Relaxed structures from a DFT study of an O vacancy holding one H in amorphous In-Zn oxide (In:Zn = 2:1)

They can include metastable forms and reference structures, such as a clean host or a free molecule. Learned potentials proposed many of the starting structures, and made any amorphous part.

A periodic cell (HIn48O95Zn24, charge +1), relaxed in r2SCAN:
168
Lattice="13.0295 0 0 0 13.0295 0 0 0 13.0295" pbc="T T T"
In 9.108 6.316 0.043
In 7.15 11.328 0.021
O 0.535 11.898 0.122
O 0.129 2.379 0.234
O 10.969 5.365 0.361
O 0.371 6.762 0.624
In 2.147 2.349 0.702
O 8.974 2.9 0.838
Zn 1.657 5.305 0.826
H 7.468 6.136 0.76
O 3.204 6.602 0.92
O 10.111 8.074 0.894
O 4.258 2.048 0.977
O 5.12 10.072 1.119
In 12.573 10.374 1.079
Zn 2.193 12.055 1.232
Zn 4.794 0.19 1.284
In 12.454 0.608 1.263
In 8.027 1.151 1.319
In 1.772 8.22 1.462
In 6.436 8.407 1.456
In 7.326 4.199 1.612
O 7.886 10.056 1.554
In 10.691 3.769 1.736
O 6.615 12.577 1.683
In 11.681 6.839 1.856
O 1.486 0.757 1.961
O 2.373 4.022 2.026
O 11.61 11.863 2.097
O 2.1 10.249 2.237
O 12.748 8.764 2.341
O 11.42 1.982 2.517
O 6.682 2.32 2.548
O 9.051 5.053 2.457
Zn 4.746 2.945 2.617
Zn 9.282 8.975 2.565
O 3.837 12.375 2.725
O 5.545 4.793 2.849
In 3.953 6.265 2.813
O 12.002 4.995 2.921
In 4.271 10.309 2.986
O 8.92 0.291 3.121
O 7.742 7.805 3.075
O 5 8.079 3.124
O 2.134 7.279 3.358
In 7.574 11.554 3.358
O 10.522 7.66 3.53
Zn 2.574 0.549 3.602
Zn 10.489 11.88 3.582
Zn 2.282 3.791 3.923
O 3.458 2.254 3.975
O 9.294 10.438 4.044
In 8.987 6.278 4.086
Zn 1.59 10.762 4.088
In 10.474 1.677 4.31
O 6.082 10.389 4.255
In 12.181 8.6 4.42
In 7.26 1.693 4.465
O 8.867 2.91 4.701
O 3.593 5.343 4.703
In 6.426 8.299 4.729
O 1.443 12.555 4.795
O 3.483 10.528 4.923
In 12.133 4.73 4.967
O 11.248 12.93 5.044
In 5.597 4.894 5.098
O 7.148 6.248 5.204
In 1.788 6.457 5.232
O 6.985 12.81 5.171
O 12.747 6.769 5.316
O 0.741 9.567 5.329
O 1.228 4.345 5.445
O 5.893 2.898 5.516
Zn 5.251 11.68 5.609
Zn 13.006 0.431 5.678
Zn 4.21 1.897 5.698
O 10.214 5.565 5.679
O 11.446 2.939 5.755
Zn 9.296 9.759 5.955
O 11.114 9.113 6.187
O 4.135 0.089 6.277
O 7.776 8.575 6.34
In 3.092 9.191 6.383
Zn 2.413 12.352 6.527
In 9.539 3.647 6.58
O 1.136 1.568 6.746
O 4.996 8.331 6.765
In 11.28 7.033 7.043
O 2.369 7.361 7.036
Zn 10.656 12.509 6.959
O 9.37 0.988 7.106
O 5.418 5.434 7.24
In 1.994 3.487 7.291
O 7.761 4.309 7.322
In 12.922 10.117 7.283
O 9.18 11.215 7.292
In 7.607 12.769 7.287
In 7.515 6.379 7.376
O 2.045 10.617 7.443
O 12.561 12.219 7.367
O 3.914 2.688 7.521
Zn 6.485 9.45 7.497
O 5.911 11.322 7.502
O 12.636 5.444 7.742
In 5.985 3.363 7.812
O 6.395 1.297 8.014
O 9.462 6.834 8.039
Zn 4.415 0.751 8.197
In 4.144 6.719 8.217
O 12.684 8.215 8.183
Zn 1.004 6.641 8.493
In 0.648 0.745 8.628
O 10.146 3.616 8.576
O 2.593 5.245 8.617
Zn 10.038 1.544 8.79
In 12.184 3.778 8.821
O 2.621 12.997 8.79
O 1.157 3.027 9.211
O 11.911 1.649 9.294
O 7.13 9.61 9.317
Zn 2.145 10.972 9.325
In 9.088 10.762 9.411
O 6.917 6.613 9.545
O 7.696 12.4 9.542
O 0.312 10.493 9.742
In 5.736 11.359 9.7
O 6.194 3.238 9.93
In 9.302 7.06 10.032
O 4.22 7.818 10.02
O 10.196 9.123 9.97
O 10.667 12.129 9.982
O 5.054 0.332 10.183
In 6.948 1.313 10.222
In 12.35 8.651 10.259
O 9.027 1.861 10.445
O 0.911 7.175 10.431
O 3.672 10.942 10.387
In 2.546 4.133 10.454
Zn 9.704 3.708 10.577
O 0.853 0.376 10.781
In 6.347 8.32 10.796
O 11.7 3.93 10.914
In 6.625 4.965 10.93
In 3.069 0.261 10.965
Zn 2.537 7.984 10.953
O 11.182 7.035 11.076
O 4.363 4.949 11.238
O 8.748 5.231 11.193
In 12.462 11.811 11.202
In 12.533 2.005 11.358
In 9.511 0.044 11.474
O 3.07 2.34 11.614
O 5.973 10.383 11.612
O 8.341 7.924 11.731
In 12.557 5.709 11.855
O 8.924 11.054 11.938
O 1.34 4.675 12.036
In 9.905 9.271 12.19
O 11.917 9.884 12.166
O 7.597 0.41 12.363
O 11.357 0.466 12.355
Zn 4.755 3.094 12.351
In 3.975 10.345 12.407
Zn 4.314 6.37 12.454
O 2.414 8.997 12.572
O 5.762 7.559 12.678
O 6.348 4.002 12.806
O 3.577 12.404 12.855

A periodic cell (HIn48O95Zn24, charge +1), relaxed in HSE06:
168
Lattice="13.0295 0 0 0 13.0295 0 0 0 13.0295" pbc="T T T"
O 0.142 2.361 0.235
O 0.505 11.915 0.151
O 10.946 5.356 0.348
O 0.363 6.773 0.591
In 2.14 2.341 0.739
H 7.612 5.992 0.707
O 9.015 2.858 0.823
Zn 1.705 5.345 0.759
O 3.222 6.678 0.83
O 10.098 8.074 0.828
O 4.242 2.026 1.004
O 4.99 9.975 1.136
In 12.539 10.385 1.075
Zn 4.769 0.154 1.298
In 12.45 0.604 1.266
In 8.037 1.14 1.318
Zn 2.171 12.026 1.259
In 6.402 8.43 1.421
In 1.744 8.244 1.485
O 7.839 10.056 1.52
In 7.361 4.159 1.575
O 6.604 12.559 1.648
In 10.682 3.762 1.741
In 11.678 6.837 1.806
O 1.482 0.746 1.976
O 2.373 4.053 1.99
O 11.566 11.869 2.073
O 12.719 8.766 2.31
O 2.092 10.251 2.31
O 11.428 1.981 2.52
Zn 9.279 8.972 2.491
O 6.71 2.298 2.551
Zn 4.779 2.927 2.626
O 9.03 4.884 2.579
In 3.967 6.254 2.711
O 5.558 4.785 2.789
O 3.853 12.336 2.767
O 11.984 5.009 2.896
O 7.781 7.748 2.952
In 4.233 10.265 3.027
O 8.897 0.267 3.103
O 5.04 8.033 3.139
O 2.151 7.249 3.297
In 7.554 11.566 3.328
O 10.503 7.63 3.456
Zn 2.588 0.541 3.603
Zn 10.455 11.901 3.572
Zn 2.324 3.827 3.904
O 3.459 2.258 3.969
O 9.258 10.424 4.007
In 9.016 6.24 4.054
O 6.083 10.38 4.22
Zn 1.625 10.727 4.168
In 10.54 1.699 4.332
In 12.106 8.576 4.395
In 7.282 1.677 4.46
O 3.611 5.363 4.611
In 6.574 8.31 4.564
O 8.899 2.82 4.779
O 1.505 12.545 4.832
In 12.171 4.768 4.931
In 5.592 4.916 5.04
O 3.514 10.347 5.017
O 11.257 12.932 5.038
O 7.161 6.263 5.152
In 1.828 6.496 5.196
O 6.993 12.801 5.169
O 12.772 6.78 5.281
O 0.513 9.698 5.281
O 5.908 2.919 5.462
O 1.269 4.379 5.454
Zn 5.279 11.657 5.623
Zn 0.008 0.369 5.696
Zn 4.244 1.879 5.674
O 11.475 3.003 5.729
O 10.241 5.591 5.667
Zn 9.243 9.752 5.944
O 11.004 9.008 6.153
O 4.157 0.071 6.273
O 7.654 8.597 6.307
In 9.574 3.702 6.563
In 3.208 9.153 6.627
Zn 2.448 12.328 6.556
O 1.117 1.579 6.767
Zn 10.649 12.483 6.95
In 11.263 7.04 7.031
O 2.322 7.35 6.994
O 9.38 0.935 7.145
O 5.403 5.434 7.17
In 12.908 10.125 7.246
In 2.027 3.492 7.269
O 7.785 4.329 7.292
In 7.433 6.365 7.344
O 9.163 11.186 7.302
In 7.612 12.762 7.288
O 12.553 12.207 7.386
O 3.929 2.693 7.478
O 4.895 8.358 7.46
O 2.016 10.604 7.455
O 5.932 11.325 7.529
Zn 6.503 9.453 7.589
In 6.007 3.374 7.741
O 12.609 5.512 7.801
O 6.398 1.302 7.976
O 9.368 6.875 7.995
Zn 4.426 0.763 8.19
O 12.639 8.276 8.166
Zn 1.05 6.686 8.45
O 10.191 3.615 8.535
In 0.659 0.772 8.636
In 4.342 6.631 8.572
O 2.688 5.29 8.702
Zn 10.077 1.55 8.787
In 12.213 3.807 8.829
O 2.628 13.013 8.807
O 1.186 3.086 9.168
O 11.945 1.685 9.313
Zn 2.144 11.014 9.336
O 7.168 9.627 9.401
In 9.098 10.797 9.427
O 6.516 6.58 9.503
O 7.683 12.415 9.547
In 5.749 11.369 9.733
O 6.238 3.262 9.838
O 0.343 10.514 9.815
O 10.231 9.158 9.936
In 9.402 7.106 9.967
O 10.671 12.153 9.99
O 5.063 0.346 10.19
In 6.952 1.343 10.161
In 12.342 8.698 10.236
O 9.018 1.872 10.421
O 0.832 7.196 10.399
O 3.702 10.916 10.371
Zn 9.688 3.726 10.51
In 2.562 4.124 10.478
O 4.122 7.688 10.488
O 0.858 0.395 10.779
O 11.691 3.945 10.904
In 6.587 4.93 10.947
In 6.375 8.328 10.857
In 3.075 0.294 10.98
O 8.713 5.284 11.034
O 11.169 7.066 11.101
Zn 2.325 8.053 11.109
In 12.471 11.836 11.219
O 4.372 4.861 11.331
In 12.528 2.021 11.373
In 9.526 0.076 11.466
O 3.038 2.333 11.648
O 8.385 7.919 11.616
O 5.962 10.385 11.663
In 12.543 5.721 11.839
O 8.943 11.053 11.903
O 1.314 4.702 11.995
In 9.917 9.28 12.152
O 11.902 9.913 12.164
O 11.362 0.483 12.347
Zn 4.282 6.543 12.266
O 7.654 0.397 12.378
Zn 4.738 3.107 12.422
In 3.942 10.358 12.401
O 2.274 9.153 12.65
O 5.936 7.433 12.711
O 6.448 3.86 12.759
In 9.143 6.322 12.929
O 3.543 12.398 12.855
In 7.195 11.356 13.017

A periodic cell (In48O96Zn24), relaxed in r2SCAN:
168
Lattice="13.0295 0 0 0 13.0295 0 0 0 13.0295" pbc="T T T"
In 7.166 11.325 0.003
In 9.084 6.278 0.092
O 0.429 11.816 0.1
O 0.179 2.293 0.245
O 11.011 5.33 0.334
O 7.014 6.213 0.573
O 0.401 6.749 0.62
In 2.173 2.248 0.76
Zn 1.698 5.278 0.788
O 10.195 7.986 0.835
O 9.002 2.931 0.852
O 3.209 6.591 0.923
O 4.257 1.928 1.041
O 8.145 9.739 1.018
In 12.369 10.319 1.01
Zn 2.108 11.897 1.093
O 5.373 10.169 1.151
In 12.443 0.565 1.258
In 8.001 1.221 1.286
In 6.535 8.239 1.274
Zn 4.815 0.061 1.364
In 1.786 8.243 1.448
In 7.215 4.278 1.539
In 10.69 3.77 1.732
O 6.77 12.539 1.71
In 11.711 6.817 1.833
O 1.532 0.578 1.954
O 2.326 3.967 2.011
O 11.485 11.854 2.036
O 9.026 5.195 2.273
O 12.808 8.806 2.314
O 2.279 10.262 2.252
O 11.471 1.986 2.528
Zn 9.299 9.014 2.505
O 6.691 2.359 2.551
Zn 4.744 2.881 2.653
In 3.969 6.302 2.812
O 5.477 4.756 2.854
O 11.952 4.998 2.948
O 5.068 8.087 3.04
In 4.398 10.292 2.977
O 4.189 12.416 3.038
O 7.802 7.888 3.078
O 8.93 0.425 3.208
O 2.149 7.323 3.359
O 10.558 7.713 3.482
In 7.563 11.746 3.53
Zn 2.661 0.444 3.593
Zn 10.479 11.943 3.598
Zn 2.286 3.796 3.917
O 3.418 2.234 3.981
In 9.002 6.312 4.007
O 9.246 10.498 3.974
Zn 1.688 10.732 4.095
In 10.508 1.729 4.332
O 6.162 10.413 4.303
In 12.205 8.618 4.398
In 7.323 1.807 4.468
O 8.925 3.044 4.657
O 3.582 5.368 4.694
In 6.465 8.309 4.678
O 1.499 12.518 4.832
O 3.545 10.459 4.926
In 12.151 4.759 4.991
O 11.272 12.957 5.045
In 5.591 4.914 5.074
O 7.16 6.25 5.15
In 1.793 6.477 5.221
O 6.945 12.938 5.215
O 12.755 6.794 5.311
O 0.751 9.58 5.317
O 1.236 4.362 5.443
O 5.882 2.922 5.504
O 10.215 5.628 5.636
Zn 5.184 11.727 5.564
Zn 0.019 0.4 5.674
Zn 4.207 1.901 5.69
O 11.454 2.983 5.792
Zn 9.288 9.782 5.928
O 11.106 9.139 6.15
O 4.107 0.114 6.309
O 7.792 8.572 6.32
In 3.126 9.174 6.416
In 9.559 3.733 6.579
Zn 2.412 12.341 6.612
O 5.022 8.301 6.728
O 1.104 1.597 6.758
In 11.255 7.054 7.038
O 2.353 7.347 7.043
Zn 10.66 12.52 6.978
O 9.375 1.013 7.07
O 5.413 5.444 7.199
In 1.98 3.5 7.305
O 7.756 4.338 7.277
In 12.923 10.109 7.275
O 9.163 11.236 7.267
In 7.594 12.811 7.297
In 7.496 6.409 7.351
Zn 6.476 9.487 7.427
O 12.572 12.211 7.361
O 3.903 2.715 7.508
O 2.047 10.568 7.477
O 5.885 11.346 7.468
O 12.647 5.439 7.723
In 5.986 3.393 7.794
O 6.372 1.332 8.013
O 9.443 6.812 8.037
Zn 4.386 0.802 8.214
In 4.131 6.698 8.19
O 12.647 8.217 8.174
Zn 0.987 6.653 8.517
In 0.656 0.748 8.637
O 10.159 3.65 8.577
O 2.601 5.228 8.66
Zn 10.04 1.581 8.756
In 12.202 3.784 8.834
O 2.602 12.958 8.764
O 1.177 3.013 9.245
O 7.109 9.624 9.246
O 11.917 1.656 9.285
In 9.058 10.777 9.42
Zn 2.119 10.916 9.367
O 7.673 12.452 9.495
O 6.878 6.566 9.55
O 0.269 10.459 9.747
In 5.717 11.406 9.654
O 6.179 3.285 9.884
O 4.137 7.887 9.892
O 10.653 12.18 9.896
In 9.256 7.039 10.042
O 10.109 9.097 9.988
O 5.02 0.369 10.175
In 6.918 1.362 10.239
In 12.242 8.637 10.259
O 9.009 1.896 10.405
O 0.887 7.214 10.434
In 2.603 4.097 10.491
O 3.635 10.974 10.452
Zn 9.731 3.719 10.595
In 6.307 8.33 10.682
O 0.858 0.326 10.79
O 11.719 3.891 10.926
O 11.186 6.919 10.93
Zn 2.51 8.046 10.934
In 3.077 0.144 11.014
In 6.635 4.908 11.052
O 8.746 5.207 11.241
In 12.392 11.796 11.158
In 9.496 0.098 11.422
In 12.573 1.989 11.357
O 4.405 4.916 11.389
O 6.023 10.496 11.52
O 3.073 2.267 11.647
O 8.24 7.882 11.707
In 12.564 5.703 11.84
O 8.876 11.132 11.755
O 1.338 4.656 12.012
O 11.723 9.891 12.118
O 7.58 0.443 12.349
O 11.342 0.472 12.328
In 9.662 9.313 12.289
Zn 4.766 2.926 12.386
In 4.135 10.163 12.438
Zn 4.368 6.443 12.46
O 5.284 8.082 12.488
O 2.372 9.049 12.574
O 6.483 3.556 12.713
O 3.623 12.281 12.937

A periodic cell (HIn48O95Zn24, charge -1), relaxed in r2SCAN:
168
Lattice="13.0295 0 0 0 13.0295 0 0 0 13.0295" pbc="T T T"
In 7.165 11.478 0.013
In 8.934 6.291 0.131
O 0.378 11.775 0.133
O 0.109 2.269 0.267
O 9.442 2.721 0.31
O 10.919 5.412 0.35
O 0.385 6.785 0.573
In 7.652 1.687 0.721
Zn 1.734 5.326 0.718
In 2.127 2.257 0.753
O 3.237 6.645 0.795
O 10.131 8.14 0.841
O 4.25 1.96 1.034
In 12.273 10.292 1.021
Zn 2.067 11.887 1.081
O 5.243 10.402 1.175
Zn 4.764 0.056 1.337
In 12.389 0.519 1.26
In 1.757 8.279 1.426
In 6.452 8.604 1.365
In 7.155 4.622 1.525
O 7.929 10.184 1.55
O 6.755 12.868 1.582
In 10.762 3.704 1.666
In 11.693 6.834 1.799
O 1.515 0.579 1.934
O 2.319 4.005 1.963
O 11.483 11.816 2.112
O 12.77 8.783 2.319
O 2.233 10.285 2.288
O 6.813 2.593 2.442
O 11.488 1.954 2.541
O 9.073 4.813 2.478
Zn 9.318 9.021 2.505
Zn 4.808 2.913 2.617
In 3.942 6.375 2.727
O 5.444 4.866 2.773
O 12.034 4.988 2.854
O 7.807 7.748 2.854
O 5.055 8.163 3.036
In 4.318 10.356 3.033
O 4.172 12.469 3.054
O 2.132 7.332 3.309
In 7.593 11.7 3.286
O 8.97 0.33 3.354
O 10.53 7.635 3.465
Zn 2.63 0.487 3.572
Zn 10.447 11.892 3.676
O 3.446 2.265 3.924
Zn 2.33 3.836 3.87
In 9.056 6.181 3.994
O 9.262 10.4 4.019
Zn 1.655 10.738 4.141
O 6.183 10.417 4.215
In 10.499 1.65 4.319
In 7.364 1.716 4.274
In 12.177 8.577 4.396
In 6.634 8.356 4.514
O 3.609 5.424 4.622
O 8.925 2.94 4.695
O 1.494 12.539 4.816
In 12.196 4.695 4.892
In 5.604 4.93 5.041
O 3.55 10.435 4.994
O 7.168 6.297 5.063
O 6.904 12.897 5.126
O 11.304 12.908 5.09
In 1.818 6.486 5.203
O 5.907 2.909 5.346
O 12.775 6.747 5.278
O 0.716 9.561 5.312
O 1.283 4.357 5.423
Zn 5.233 11.752 5.536
Zn 4.253 1.883 5.623
O 10.286 5.573 5.606
Zn 0.013 0.43 5.671
O 11.522 2.925 5.694
Zn 9.302 9.753 5.917
O 11.103 9.075 6.154
O 4.11 0.115 6.297
O 7.728 8.582 6.294
In 9.587 3.702 6.51
In 3.133 9.177 6.516
Zn 2.393 12.393 6.603
O 1.149 1.551 6.767
In 11.308 6.983 7.024
O 2.357 7.314 7.046
Zn 10.681 12.548 7.031
O 9.39 0.99 7.118
O 7.741 4.371 7.119
O 5.394 5.46 7.156
O 4.904 8.352 7.202
O 9.182 11.213 7.22
In 7.612 12.804 7.198
In 1.965 3.483 7.302
In 7.509 6.437 7.301
In 12.912 10.107 7.26
O 3.92 2.717 7.44
O 5.927 11.349 7.444
O 12.578 12.205 7.396
Zn 6.467 9.48 7.463
O 2.015 10.612 7.457
In 6.01 3.394 7.686
O 12.67 5.412 7.782
O 6.402 1.335 7.948
O 9.473 6.851 7.972
O 12.684 8.2 8.141
Zn 4.381 0.807 8.176
In 4.137 6.651 8.299
O 10.142 3.708 8.463
Zn 1.022 6.614 8.51
In 0.604 0.749 8.646
O 2.608 5.188 8.681
Zn 9.952 1.767 8.766
O 2.579 12.973 8.781
In 12.104 3.812 8.943
O 1.112 3.005 9.229
O 11.856 1.638 9.317
O 7.106 9.613 9.297
In 9.058 10.716 9.306
Zn 2.128 10.942 9.349
O 6.996 6.624 9.432
O 7.72 12.414 9.441
In 5.755 11.393 9.65
O 0.3 10.428 9.732
O 6.183 3.287 9.794
O 10.087 9.04 9.944
O 10.654 12.018 9.904
In 9.261 6.879 9.998
O 5.008 0.356 10.094
In 6.924 1.345 10.115
In 12.283 8.599 10.199
O 4.186 7.54 10.256
O 9.008 1.893 10.445
O 0.896 7.183 10.42
O 3.692 10.88 10.375
In 2.515 4.028 10.511
O 0.83 0.283 10.78
In 6.362 8.274 10.751
O 11.185 6.923 10.904
In 3.063 0.162 10.976
O 11.641 3.827 11.039
In 6.678 4.852 10.951
Zn 2.45 8 11.062
O 8.784 5.148 11.241
In 12.413 11.738 11.16
In 9.499 0.027 11.338
In 12.539 1.92 11.375
Zn 9.693 3.453 11.489
O 4.245 4.688 11.501
O 6.065 10.529 11.56
O 2.976 2.19 11.675
O 8.256 7.855 11.752
In 12.496 5.679 11.863
O 1.239 4.616 12.017
H 6.226 6.151 12.049
O 8.947 11.11 11.984
O 7.47 0.43 12.085
In 9.789 9.253 12.102
O 11.829 9.801 12.075
O 11.339 0.363 12.289
Zn 4.421 6.464 12.264
Zn 4.708 2.989 12.419
In 4.136 10.217 12.405
O 2.36 9.131 12.592
O 5.383 8.165 12.655
O 6.592 3.37 12.771
O 3.552 12.302 12.886

A periodic cell (HIn48O95Zn24, charge -1), relaxed in HSE06:
168
Lattice="13.0295 0 0 0 13.0295 0 0 0 13.0295" pbc="T T T"
In 7.179 11.487 0.017
In 8.881 6.304 0.099
O 0.371 11.778 0.132
O 0.142 2.239 0.237
O 9.408 2.741 0.326
O 10.87 5.427 0.354
O 0.367 6.782 0.577
In 7.627 1.697 0.713
Zn 1.73 5.324 0.709
In 2.133 2.239 0.761
O 3.242 6.633 0.804
O 10.104 8.153 0.825
O 4.243 1.96 1.031
In 12.274 10.307 1.023
Zn 2.058 11.882 1.087
In 12.386 0.532 1.25
O 5.192 10.378 1.19
Zn 4.754 0.047 1.333
In 1.749 8.267 1.431
In 6.424 8.626 1.384
In 7.182 4.629 1.532
O 7.883 10.194 1.567
O 6.744 12.863 1.569
In 10.702 3.731 1.687
In 11.665 6.851 1.77
O 1.504 0.577 1.939
O 2.288 3.987 1.954
O 11.498 11.831 2.107
O 12.752 8.785 2.302
O 2.22 10.273 2.296
O 6.812 2.576 2.448
O 11.456 1.968 2.504
Zn 9.296 9.025 2.49
Zn 4.819 2.915 2.61
O 9.034 4.723 2.599
In 3.957 6.38 2.722
O 5.459 4.872 2.759
O 11.997 5.012 2.837
O 7.792 7.754 2.853
In 4.299 10.354 3.048
O 4.148 12.453 3.041
O 5.058 8.157 3.057
O 8.957 0.316 3.348
O 2.14 7.318 3.299
In 7.584 11.698 3.284
O 10.518 7.627 3.439
Zn 2.628 0.493 3.571
Zn 10.436 11.909 3.657
O 3.458 2.266 3.928
Zn 2.345 3.835 3.866
In 9.052 6.192 3.991
O 9.256 10.406 4.007
O 6.174 10.418 4.21
Zn 1.652 10.735 4.15
In 7.36 1.702 4.271
In 10.509 1.657 4.296
In 12.154 8.551 4.383
In 6.642 8.362 4.506
O 3.627 5.428 4.605
O 8.921 2.855 4.769
O 1.511 12.542 4.831
In 12.2 4.722 4.862
In 5.612 4.933 5.037
O 3.543 10.393 5.008
O 7.167 6.301 5.064
O 6.914 12.895 5.136
O 11.303 12.929 5.077
In 1.832 6.481 5.19
O 5.918 2.921 5.342
O 12.793 6.746 5.269
O 0.631 9.606 5.279
O 1.296 4.368 5.426
Zn 4.272 1.883 5.626
O 11.523 2.962 5.635
O 10.29 5.593 5.596
Zn 5.256 11.748 5.553
Zn 0.021 0.415 5.675
Zn 9.289 9.742 5.905
O 11.072 9.026 6.128
O 4.122 0.11 6.3
O 7.699 8.581 6.291
In 9.608 3.731 6.497
In 3.173 9.176 6.564
Zn 2.413 12.372 6.603
O 1.127 1.567 6.785
In 11.305 6.99 7.028
O 2.374 7.315 7.015
Zn 10.676 12.53 7.006
O 7.757 4.373 7.12
O 9.389 0.943 7.164
O 5.402 5.454 7.155
In 12.912 10.106 7.225
O 9.178 11.188 7.226
In 7.616 12.797 7.213
In 1.979 3.478 7.302
In 7.515 6.424 7.304
O 4.898 8.356 7.294
O 3.931 2.721 7.433
O 12.576 12.187 7.391
Zn 6.478 9.473 7.502
O 2.011 10.592 7.454
O 5.94 11.345 7.465
In 6.033 3.39 7.68
O 12.647 5.444 7.817
O 6.412 1.334 7.952
O 9.472 6.849 7.973
O 12.666 8.238 8.124
Zn 4.391 0.81 8.176
In 4.148 6.629 8.317
O 10.181 3.687 8.428
Zn 1.026 6.636 8.494
In 0.606 0.748 8.644
O 2.619 5.188 8.674
Zn 9.973 1.765 8.774
O 2.577 12.975 8.783
In 12.117 3.824 8.957
O 1.118 3.032 9.218
O 11.882 1.645 9.323
O 7.109 9.62 9.337
In 9.069 10.718 9.3
Zn 2.123 10.959 9.348
O 7.004 6.623 9.419
O 7.718 12.399 9.454
In 5.76 11.39 9.674
O 6.218 3.282 9.786
O 0.307 10.44 9.767
O 10.101 9.053 9.945
O 10.646 12.005 9.937
In 9.286 6.88 9.99
O 5.011 0.353 10.095
In 6.936 1.334 10.109
In 12.3 8.613 10.189
O 4.21 7.516 10.274
O 9.013 1.877 10.449
O 0.929 7.251 10.373
O 3.703 10.862 10.367
In 2.501 4.045 10.515
In 6.376 8.246 10.749
O 0.832 0.277 10.766
In 6.699 4.842 10.939
O 11.218 6.923 10.87
In 3.064 0.182 10.972
O 11.641 3.814 11.045
Zn 2.47 8.036 11.052
O 8.794 5.149 11.21
In 12.415 11.738 11.17
In 9.502 0.021 11.352
In 12.541 1.906 11.368
Zn 9.685 3.446 11.5
O 4.228 4.684 11.494
O 6.06 10.553 11.591
O 2.961 2.197 11.671
O 8.288 7.851 11.71
In 12.455 5.666 11.883
O 1.22 4.667 11.988
H 6.258 6.14 12.026
O 8.973 11.121 12.047
O 7.483 0.437 12.087
In 9.8 9.261 12.087
O 11.83 9.803 12.09
O 11.34 0.372 12.287
Zn 4.424 6.462 12.26
Zn 4.697 3.006 12.422
In 4.136 10.239 12.404
O 2.398 9.117 12.618
O 5.443 8.137 12.659
O 6.583 3.376 12.784
O 3.532 12.307 12.87
